Relaxed structures from a DFT study of CCHCHCCHC adsorbed on Si-terminated C54-TiSi2(111)

They can include metastable forms and reference structures, such as a clean host or a free molecule. Learned potentials proposed many of the starting structures, and made any amorphous part.

A slab (C6H3Si48Ti24), relaxed in rev-vdW-DF2 with the first 30 atoms held:
81
Lattice="11.8869 0 0 -3.2621 11.4608 0 0 0 22.5" pbc="T T F"
Si 0.07 2.651 6
Si 6.014 2.651 6
Si 2.945 6.471 6
Si 8.889 6.471 6
Si -0.123 10.292 6
Si 5.82 10.292 6
Si 3.042 1.896 6.934
Si 8.986 1.896 6.934
Si -0.026 5.716 6.934
Si 5.917 5.716 6.934
Si 2.849 9.536 6.934
Si 8.792 9.536 6.934
Ti 5.072 0.384 7.256
Ti 11.016 0.384 7.256
Ti 2.004 4.204 7.256
Ti 7.947 4.204 7.256
Ti -1.065 8.024 7.256
Ti 4.879 8.024 7.256
Ti -0.968 3.448 8.19
Ti 4.975 3.448 8.19
Ti 1.907 7.269 8.19
Ti 7.85 7.269 8.19
Ti -1.162 11.089 8.19
Ti 4.782 11.089 8.19
Si 1.062 1.936 8.512
Si 7.005 1.936 8.512
Si 3.937 5.757 8.512
Si 9.88 5.757 8.512
Si 0.868 9.577 8.512
Si 6.812 9.577 8.512
Si 0.923 5.033 9.441
Si -2.129 8.852 9.446
Si 3.969 1.225 9.451
Si 9.957 1.227 9.453
Si 6.875 5.021 9.45
Si 3.816 8.86 9.459
Si 2.917 3.478 9.723
Si 8.866 3.459 9.709
Si -0.153 7.273 9.704
Si 5.791 7.259 9.723
Si 2.682 11.103 9.71
Si 8.685 11.105 9.73
Si 5.897 2.686 10.521
Si 2.825 6.502 10.55
Si 8.752 6.515 10.542
Si 5.814 10.401 10.517
Si -0.052 2.738 10.604
Si -0.241 10.348 10.665
Ti 1.983 1.215 11.123
Ti 7.951 1.195 11.138
Ti -1.105 5.019 11.058
Ti 4.88 4.992 11.111
Ti 1.838 8.821 11.136
Ti 7.728 8.802 11.086
Ti 10.901 0.406 11.934
Ti 1.817 4.219 11.89
Ti 7.867 4.242 11.886
Ti -1.186 8.048 11.878
Ti 4.774 8.005 11.914
Si 3.755 10.34 12.006
Ti 4.9 0.369 12.074
Si 9.867 2.736 12.238
Si 3.821 2.801 12.197
Si 0.763 6.511 12.234
Si -2.314 10.27 12.185
Si 6.745 6.53 12.252
Si 6.134 2.644 12.863
Si 3.112 6.31 12.909
Si 9.091 6.381 12.904
Si 6.028 10.128 12.921
Si 0.294 2.398 13.008
C 0.989 0.476 13.109
Si 0.312 9.585 13.137
C 2.225 9.893 13.123
C 2.21 0.692 13.789
C 0.122 11.329 13.801
C 2.453 10.951 14.1
C 4.593 0.275 14.436
H 2.31 1.607 14.399
H 3.438 11.161 14.529
H 4.664 1.134 15.11

A slab (C6H3Si48Ti24), relaxed in rev-vdW-DF2 with the first 30 atoms held:
81
Lattice="11.8869 0 0 -3.2621 11.4608 0 0 0 22.5" pbc="T T F"
Si 0.07 2.651 6
Si 6.014 2.651 6
Si 2.945 6.471 6
Si 8.889 6.471 6
Si -0.123 10.292 6
Si 5.82 10.292 6
Si 3.042 1.896 6.934
Si 8.986 1.896 6.934
Si -0.026 5.716 6.934
Si 5.917 5.716 6.934
Si 2.849 9.536 6.934
Si 8.792 9.536 6.934
Ti 5.072 0.384 7.256
Ti 11.016 0.384 7.256
Ti 2.004 4.204 7.256
Ti 7.947 4.204 7.256
Ti -1.065 8.024 7.256
Ti 4.879 8.024 7.256
Ti -0.968 3.448 8.19
Ti 4.975 3.448 8.19
Ti 1.907 7.269 8.19
Ti 7.85 7.269 8.19
Ti -1.162 11.089 8.19
Ti 4.782 11.089 8.19
Si 1.062 1.936 8.512
Si 7.005 1.936 8.512
Si 3.937 5.757 8.512
Si 9.88 5.757 8.512
Si 0.868 9.577 8.512
Si 6.812 9.577 8.512
Si 9.923 1.21 9.439
Si 6.872 5.026 9.446
Si 4.023 1.21 9.462
Si 0.917 5.031 9.452
Si 3.8 8.83 9.456
Si -2.142 8.859 9.459
Si 2.923 3.442 9.732
Si 8.85 3.449 9.703
Si -0.163 7.281 9.716
Si 5.784 7.256 9.706
Si 2.735 11.075 9.728
Si 8.683 11.106 9.759
Si 5.911 2.697 10.546
Si 8.751 6.55 10.537
Si 5.693 10.333 10.533
Si -0.05 2.732 10.553
Si 2.804 6.469 10.619
Si -0.232 10.349 10.556
Ti -1.136 4.999 11.033
Ti 2.012 1.175 11.15
Ti 7.945 1.179 11.13
Ti 4.894 4.99 11.113
Ti 1.796 8.778 11.111
Ti 7.74 8.848 11.134
Ti 4.961 0.436 11.888
Ti 10.854 0.442 11.924
Ti 1.916 4.24 11.948
Ti 7.83 4.27 11.879
Ti -1.186 8.104 11.904
Ti 4.776 8.089 11.873
Si 3.864 2.728 12.236
Si 9.81 2.762 12.244
Si 6.721 6.564 12.243
Si 3.598 10.349 12.271
Si -2.287 10.405 12.31
Si 0.614 6.456 12.368
Si 0.19 2.489 12.892
Si 6.186 2.591 12.903
Si 9.073 6.405 12.887
Si 0.184 10.12 12.891
Si 5.938 10.247 12.898
Si 3.242 6.61 13.039
C 0.774 0.618 13.217
C 1.742 5.682 13.628
C 1.255 3.232 14.234
C 1.884 4.488 14.382
C 1.462 0.825 14.482
C 1.704 2.083 14.979
H -1.404 11.417 15.018
H 2.737 4.461 15.08
H 2.285 2.225 15.897
